Relaxed structures: amorphous Sb47Te40Se13

A learned potential made each cell by melting and quenching, and DFT then relaxed it at 0 K.

A cell of the glass, with its volume free (Sb46Se13Te39), relaxed in r2SCAN+rVV10:
98
Lattice="14.8877 0 0 0 14.8877 0 0 0 14.8877" pbc="T T T"
Sb 10.03 5.702 0.163
Sb 2.082 9.251 0.321
Te 13.302 14.628 0.352
Te 5.526 14.855 0.532
Sb 11.013 12.978 0.996
Se 2.264 2.414 1.167
Te 3.316 11.637 1.193
Sb 11.873 2.087 1.268
Te 9.097 8.272 1.44
Te 7.786 12.085 1.542
Te 7.824 4.587 1.55
Se 1.05 6.017 1.813
Te 14.597 9.661 1.943
Sb 3.336 4.719 1.98
Te 12.142 5.251 2.066
Te 4.968 7.662 2.136
Te 9.584 0.767 2.42
Sb 2.386 0.128 2.78
Sb 14.852 1.66 2.853
Sb 13.411 12.525 2.854
Sb 5.61 10.728 3.041
Sb 11.839 7.724 3.424
Sb 7.569 6.935 3.456
Sb 9.492 10.864 3.452
Te 5.696 2.632 3.703
Te 12.799 0.022 4.439
Sb 10.144 4.129 4.351
Te 5.527 13.263 4.409
Te 1.352 12.657 4.547
Se 7.641 9.566 4.754
Sb 0.143 3.678 4.935
Te 14.066 6.917 5.034
Sb 3.827 1.071 5.072
Se 10.08 6.65 5.142
Sb 0.483 9.546 5.105
Te 3.856 9.589 5.211
Te 12.708 10.746 5.228
Se 9.558 12.824 5.26
Te 3.15 5.896 5.548
Sb 5.819 4.804 5.617
Sb 12.357 2.959 5.813
Sb 3.636 12.208 6.275
Sb 14.701 14.259 6.66
Sb 9.636 0.854 6.765
Sb 7.636 11.918 6.823
Sb 1.636 2.073 6.869
Te 8.692 3.526 6.865
Sb 12.515 12.438 7.524
Te 6.698 7.462 7.591
Te 7.138 14.694 7.716
Se 0.859 9.434 7.817
Sb 4.053 8.456 8.028
Sb 5.292 3.432 8.125
Sb 2.63 4.547 8.134
Sb 12.145 8.206 8.143
Sb 14.315 6.249 8.18
Sb 12.197 4.291 8.39
Te 14.042 1.739 8.578
Te 9.438 10.797 8.709
Sb 3.714 0.732 9.077
Te 10.28 6.349 9.123
Te 5.02 11.009 9.137
Te 10.898 0.525 9.341
Te 1.663 13.533 9.283
Sb 14.333 11.085 9.39
Sb 6.296 5.628 9.815
Sb 7.379 9.469 10.244
Te 3.772 6.647 10.443
Se 12.588 9.382 10.402
Sb 8.382 14.705 10.617
Te 2.488 2.621 10.721
Te 8.419 2.629 10.781
Se 14.627 5.825 10.817
Sb 0.231 0.421 11.078
Se 5.194 14.613 11.333
Te 12.972 13.216 11.408
Sb 12.733 3.707 11.889
Sb 12.368 6.628 11.938
Se 7.579 11.568 11.855
Sb 3.397 12.398 11.899
Se 9.191 8.115 12.056
Te 1.275 10.143 12.493
Te 6.402 3.436 12.563
Te 4.778 8.946 12.996
Sb 4.281 1.416 13.181
Te 9.379 14.157 13.431
Te 1.843 14.181 13.536
Sb 8.956 10.082 13.622
Sb 14.382 12.135 13.587
Te 10.567 2.909 13.797
Te 14.646 3.284 13.889
Sb 5.419 11.617 13.965
Sb 0.799 5.962 14.116
Se 13.478 7.334 14.207
Se 4.092 4.997 14.338
Te 11.77 10.64 14.339
Sb 6.041 6.821 14.572
Sb 8.007 1.272 14.865

A cell of the glass, with its volume free (Sb48Se13Te41), relaxed in r2SCAN+rVV10:
102
Lattice="15.1416 0 0 0 15.1416 0 0 0 15.1416" pbc="T T T"
Sb 12.659 10.037 0.198
Te 10.045 0.369 0.34
Te 8.813 7.71 0.445
Te 1.532 9.485 0.435
Sb 13.034 14.24 0.824
Te 0.586 3.765 0.965
Se 0.426 13.433 1.042
Te 6.162 0.339 1.094
Sb 9.049 12.569 1.32
Sb 11.433 7.586 1.413
Sb 8.648 2.525 1.769
Sb 6.215 9.541 1.958
Te 1.982 6.055 2.166
Sb 4.037 1.963 2.338
Se 10.392 4.439 2.414
Te 11.738 12.123 2.42
Se 12.821 0.868 2.685
Te 5.735 4.231 2.682
Se 4.644 11.499 2.741
Sb 2.405 10.055 3.197
Sb 7.293 14.007 3.284
Te 8.409 10.63 3.361
Sb 0.055 1.571 3.466
Te 14.436 9.293 3.5
Sb 8.227 6.452 3.562
Sb 14.561 6.155 3.882
Te 9.092 0.955 4.148
Sb 10.484 8.296 4.076
Te 1.549 12.582 4.258
Sb 3.804 5.537 4.503
Se 2.295 3.345 4.732
Se 13.98 3.493 4.724
Te 6.022 8.001 4.672
Sb 11.094 3.788 4.875
Te 12.549 12.887 5.373
Te 4.835 0.302 5.453
Sb 6.961 2.769 5.732
Te 12.08 6.37 5.661
Sb 3.971 12.548 5.874
Sb 14.459 10.795 5.993
Te 0.613 0.225 6.056
Te 8.654 5.086 6.103
Te 1.115 6.987 6.069
Te 3.121 9.736 6.821
Sb 3.213 2.178 6.904
Te 6.989 11.197 6.862
Te 5.022 4.453 7.158
Sb 10.611 10.555 7.205
Te 11.442 1.362 7.26
Te 8.502 14.373 7.407
Se 12.838 9.235 7.471
Sb 13.463 14.578 7.557
Sb 5.68 8.899 7.855
Sb 1.563 5.144 8.218
Sb 8.183 1.902 8.273
Sb 12.989 3.584 8.431
Te 3.105 13.517 8.441
Te 9.124 8.458 8.513
Se 14.733 11.68 9.031
Se 10.695 4.685 9.054
Sb 6.693 12.912 9.104
Te 5.666 1.32 9.449
Sb 2.5 10.923 9.427
Sb 10.917 12.596 9.353
Te 14.491 5.946 9.773
Te 3.266 6.787 9.793
Sb 11.257 7.135 9.823
Sb 0.093 14.03 9.939
Te 7.185 5.554 10.163
Se 13.259 2.031 10.525
Te 5.112 10.211 10.484
Sb 8.667 11.65 10.798
Sb 4.832 3.544 11.007
Te 2.575 1.457 11.076
Sb 12.625 10.987 11.116
Se 9.166 0.816 11.429
Sb 1.326 8.06 11.543
Sb 7.376 7.937 11.707
Sb 15.006 3.593 11.807
Sb 9.097 4.479 12.126
Te 13.486 13.487 12.157
Te 5.552 14.208 12.261
Sb 10.091 7.161 12.575
Te 2.443 12.088 12.568
Sb 12.817 5.272 12.662
Sb 8.344 13.792 12.73
Sb 11.279 1.037 12.916
Se 1.53 6.079 13.244
Se 13.858 8.658 13.241
Sb 3.394 9.446 13.196
Te 5.968 2.537 13.428
Te 10.732 10.892 13.447
Sb 2.265 0.746 13.759
Te 5.751 6.909 13.811
Te 14.72 1.615 14.096
Te 11.287 3.574 14.281
Sb 0.027 11.656 14.315
Sb 7.48 4.775 14.498
Te 6.741 11.233 14.601
Sb 14.488 6.505 14.668
Sb 4.669 13.099 14.732
Sb 3.322 3.223 14.916

A cell of the glass, with its volume free (Sb46Se13Te39), relaxed in r2SCAN+rVV10:
98
Lattice="14.8581 0 0 0 14.8581 0 0 0 14.8581" pbc="T T T"
Te 14.145 8.8 0.028
Te 5.007 6.617 0.138
Sb 8.674 5.267 0.465
Te 6.356 10.843 0.619
Sb 3.764 3.832 0.767
Sb 8.845 12.453 0.801
Te 11.072 14.709 0.884
Sb 14.128 4.433 1.23
Sb 1.812 8.506 1.203
Te 10.126 9.527 1.348
Sb 4.909 13.171 1.528
Te 7.368 0.15 1.615
Te 2.394 11.52 1.571
Se 7.058 3.961 2.166
Te 1.635 5.602 2.213
Te 12.137 6.082 2.4
Te 13.615 11.983 2.398
Sb 12.629 9.22 2.483
Te 3.262 1.255 2.626
Sb 1.031 14.368 2.555
Sb 10.585 3.258 3.128
Te 13.875 1.39 3.368
Sb 11.83 14.167 3.609
Te 4.38 8.291 3.682
Sb 6.828 10.138 3.727
Te 9.307 12.066 3.696
Te 8.816 7.315 3.755
Se 5.415 12.331 4.303
Sb 8.322 4.557 4.386
Sb 7.591 14.316 4.371
Se 0.648 9.229 4.624
Sb 12.753 4.359 4.713
Te 4.591 4.204 4.776
Sb 2.881 10.585 4.86
Sb 1.863 3.54 4.984
Te 9.961 1.258 5.057
Sb 14.2 11.433 5.234
Te 1.413 13.353 5.538
Sb 11.359 9.987 5.649
Sb 5.266 6.7 5.893
Te 0.815 5.91 6.248
Te 5.255 0.961 6.325
Se 11.077 5.707 6.288
Sb 9.078 8.294 6.496
Se 6.992 9.822 6.465
Te 11.353 12.584 6.894
Te 12.939 2.197 7.089
Te 2.156 1.941 7.417
Sb 5 13.307 7.531
Te 3.308 9.729 7.62
Sb 12.817 8.389 7.687
Sb 7.834 12.614 7.725
Sb 3.044 6.902 7.772
Sb 10.692 3.775 7.969
Se 14.411 10.508 8.12
Sb 6.132 3.169 8.184
Te 8.961 0.291 8.632
Sb 0.096 3.622 8.585
Te 7.579 5.93 8.663
Sb 0.271 14.163 8.885
Sb 3.547 3.969 9.39
Sb 12.879 12.228 9.437
Sb 10.809 9.231 9.582
Te 12.336 5.024 9.977
Se 7.467 11.305 9.957
Sb 5.863 7.823 10.053
Te 4.933 14.621 10.068
Se 1.982 12.975 10.317
Sb 7.19 1.566 10.431
Sb 1.408 10.044 10.365
Te 14.775 1.629 10.745
Sb 9.767 6.733 10.87
Te 0.196 7.433 10.863
Sb 11.779 2.285 10.976
Se 4.44 5.955 11.131
Sb 9.956 12.787 11.081
Se 9.228 3.521 11.634
Sb 3.231 2.15 11.806
Se 14.305 11.228 11.815
Sb 12.64 9.123 11.922
Sb 5.905 12.555 11.888
Se 11.998 14.326 11.994
Te 7.661 8.287 12.28
Te 3.689 9.82 12.386
Te 8.08 14.131 12.848
Sb 6.72 5.408 13.059
Te 10.466 10.902 13.142
Sb 13.479 5.476 13.351
Sb 2.669 7.394 13.435
Te 5.586 2.585 13.48
Te 1.787 3.858 13.567
Te 11.018 6.82 13.579
Te 12.407 2.787 13.705
Sb 2.062 12.556 13.694
Se 4.165 14.09 13.852
Sb 9.429 2.764 14.097
Sb 12.796 13.006 14.199
Te 0.323 14.767 14.427

A cell of the glass, with its volume free (Sb46Se13Te39), relaxed in r2SCAN+rVV10:
98
Lattice="14.9806 0 0 0 14.9806 0 0 0 14.9806" pbc="T T T"
Sb 12.685 0.252 0.044
Sb 1.509 3.903 0.038
Te 13.756 12.573 0.02
Sb 5.909 13.433 0.058
Sb 6.828 8.648 0.389
Sb 11.733 7.877 0.471
Sb 1.792 8.44 0.821
Sb 1.322 13.16 0.986
Se 8.648 10.521 1.15
Te 4.745 11.045 1.407
Sb 12.84 4.989 1.465
Sb 9.583 2.262 1.568
Se 14.517 2.961 1.62
Te 14.214 9.074 1.957
Te 6.333 2.797 2.588
Te 2.659 5.071 2.639
Te 7.754 13.874 2.572
Te 11.595 0.52 2.659
Sb 8.857 6.265 2.763
Se 3.618 14.805 2.928
Sb 10.49 8.621 3.112
Sb 6.839 11.255 3.308
Sb 10.789 4.192 3.366
Sb 14.333 6.604 3.436
Te 0.111 14.426 3.374
Sb 1.847 11.011 3.519
Sb 13.16 12.379 3.849
Sb 1.657 2.737 3.862
Sb 5.878 0.41 4.181
Te 3.186 8.668 4.314
Sb 5.229 4.685 4.411
Sb 2.64 13.41 4.986
Te 12.175 7.375 5.063
Se 14.844 10.957 5.264
Te 9.644 11.889 5.393
Se 14.799 3.764 5.454
Sb 13.452 1.502 5.569
Te 5.369 12.415 5.574
Te 3.713 2.937 6.005
Te 7.908 8.571 6.135
Te 7.802 4.498 6.231
Sb 11.826 13.555 6.22
Te 8.206 0.414 6.331
Sb 1.723 6.957 6.335
Sb 4.843 9.683 7.037
Sb 10.442 9.794 7.137
Te 11.549 2.803 7.332
Se 2.449 10.969 7.406
Te 0.033 14.964 7.359
Sb 6.63 2.29 7.662
Se 12.83 11.708 7.734
Te 4.145 6.869 7.846
Sb 0.578 9.153 7.884
Sb 7.63 6.607 8.166
Te 14.672 5.736 8.446
Sb 7.044 12.639 8.395
Sb 10.267 0.525 8.552
Te 4.611 14.38 8.592
Te 10.45 6.379 8.724
Sb 1.044 2.192 8.782
Te 9.229 10.671 9.472
Te 8.482 2.448 9.838
Sb 13.25 3.078 9.83
Sb 5.636 10.524 9.752
Sb 3.32 12.206 9.897
Se 12.59 9.29 10.073
Sb 12.174 11.931 10.286
Sb 3.623 4.793 10.357
Te 1.875 8.707 10.427
Te 12.422 0.423 10.723
Se 1.942 0.661 10.669
Sb 10.613 4.583 10.939
Sb 0.953 5.905 10.944
Te 8.001 13.577 10.98
Se 14.719 12.047 11.124
Sb 5.791 0.41 11.416
Sb 4.885 7.182 11.461
Sb 10.568 8.395 11.511
Te 7.36 5.617 11.564
Sb 14.658 9.706 12.176
Te 12.332 6.358 12.399
Sb 0.149 0.576 12.585
Sb 9.722 0.954 12.616
Te 14.606 3.37 12.589
Te 4.188 13.363 12.605
Te 3.913 3.171 12.72
Se 6.737 9.737 13.021
Te 11.464 10.111 13.718
Sb 8.133 11.824 13.825
Sb 6.129 4.503 13.913
Te 1.984 10.53 13.899
Te 7.15 1.154 13.981
Se 4.685 6.778 14.067
Se 10.614 13.962 14.07
Te 10.981 3.03 14.168
Te 0.437 6.502 14.288
Te 2.051 0.689 14.809
Te 9.016 6.538 14.916

A cell of the glass, with its volume free (Sb48Se13Te41), relaxed in r2SCAN+rVV10:
102
Lattice="15.0833 0 0 0 15.0833 0 0 0 15.0833" pbc="T T T"
Sb 2.846 8.151 0.022
Sb 13.948 11.455 0.108
Te 12.536 2.728 0.292
Sb 4.2 0.781 0.44
Se 5.374 11.198 0.545
Te 9.658 4.359 0.772
Sb 8.207 13.338 0.77
Se 9.563 0.455 0.977
Se 5.51 3.787 1.076
Sb 7.197 9.463 1.171
Te 12.94 7.543 1.411
Te 1.587 10.287 1.412
Te 1.93 2.095 1.704
Se 1.981 6.362 1.711
Te 14.215 13.807 1.798
Sb 7.293 5.72 1.928
Sb 12.007 10.217 1.966
Se 5.323 7.922 2.465
Te 6.363 14.292 2.715
Sb 7.775 1.632 2.802
Te 13.381 2.518 2.977
Sb 3.884 3.755 3.1
Sb 0.535 8.039 3.126
Te 9.379 7.825 3.237
Sb 11.669 14.902 3.266
Te 10.119 12.334 3.613
Sb 12.117 6.629 4.034
Sb 11.139 3.913 4.063
Te 2.705 14.164 4.077
Se 14.728 5.588 4.164
Sb 0.182 12.758 4.332
Te 6.11 11.131 4.411
Te 13.414 9.953 4.495
Te 5.138 1.763 4.643
Te 7.173 4.744 4.747
Sb 5.506 8.456 5.025
Te 2.231 9.664 5.068
Te 9.448 1.022 5.154
Sb 8.138 13.554 5.568
Te 13.328 14.546 5.605
Sb 8.111 7.251 5.704
Te 0.857 2.337 5.948
Sb 3.913 12.323 5.884
Sb 11.655 11.718 5.996
Te 3.209 5.748 6.343
Sb 14.13 6.248 6.723
Sb 12.341 3.894 6.801
Te 9.462 9.955 6.813
Sb 5.489 3.945 7.203
Te 5.643 14.409 7.175
Se 10.285 5.366 7.504
Te 0.879 13.066 7.553
Sb 1.043 4.466 7.74
Te 1.545 8.971 7.731
Sb 2.138 0.661 7.931
Sb 9.553 12.825 8.068
Sb 8.053 2.286 8.421
Sb 11.247 8.15 8.364
Te 5.78 10.429 8.413
Se 6.464 5.898 8.639
Sb 4.027 7.298 8.629
Te 10.288 0.53 8.879
Te 12.858 10.568 8.924
Sb 6.879 12.889 9.377
Te 3.793 2.972 9.512
Sb 2.699 11.517 9.684
Sb 14.12 13.861 9.7
Se 0.347 1.048 9.839
Te 13.528 6.303 9.84
Sb 9.175 4.552 9.876
Sb 14.637 8.807 10.434
Sb 2.66 5.403 10.529
Te 9.495 8.089 10.614
Te 3.974 14.052 10.585
Se 11.349 3.305 10.71
Sb 6.758 1.48 10.899
Sb 6.197 9.096 10.914
Sb 9.08 14.873 11.437
Te 0.52 12.21 11.579
Sb 10.803 10.508 11.696
Te 3.501 9.652 11.824
Se 7.318 11.186 11.972
Te 12.922 0.039 12.423
Se 4.388 5.467 12.439
Sb 0.319 3.601 12.469
Sb 1.897 14.803 12.457
Te 7.698 3.533 12.638
Sb 11.877 6.396 12.694
Sb 10.232 2.152 12.788
Sb 13.032 9.065 12.857
Se 3.787 1.846 13.118
Te 0.944 7.319 13.118
Sb 5.085 12.167 13.156
Te 6.74 14.538 13.723
Te 11.611 12.827 13.847
Sb 2.741 4.114 14.062
Sb 14.797 1.33 14.206
Sb 14.167 5.405 14.329
Te 7.224 7.389 14.312
Te 9.969 10.286 14.443
Te 2.692 13.5 14.871
Sb 10.232 7.098 15.063
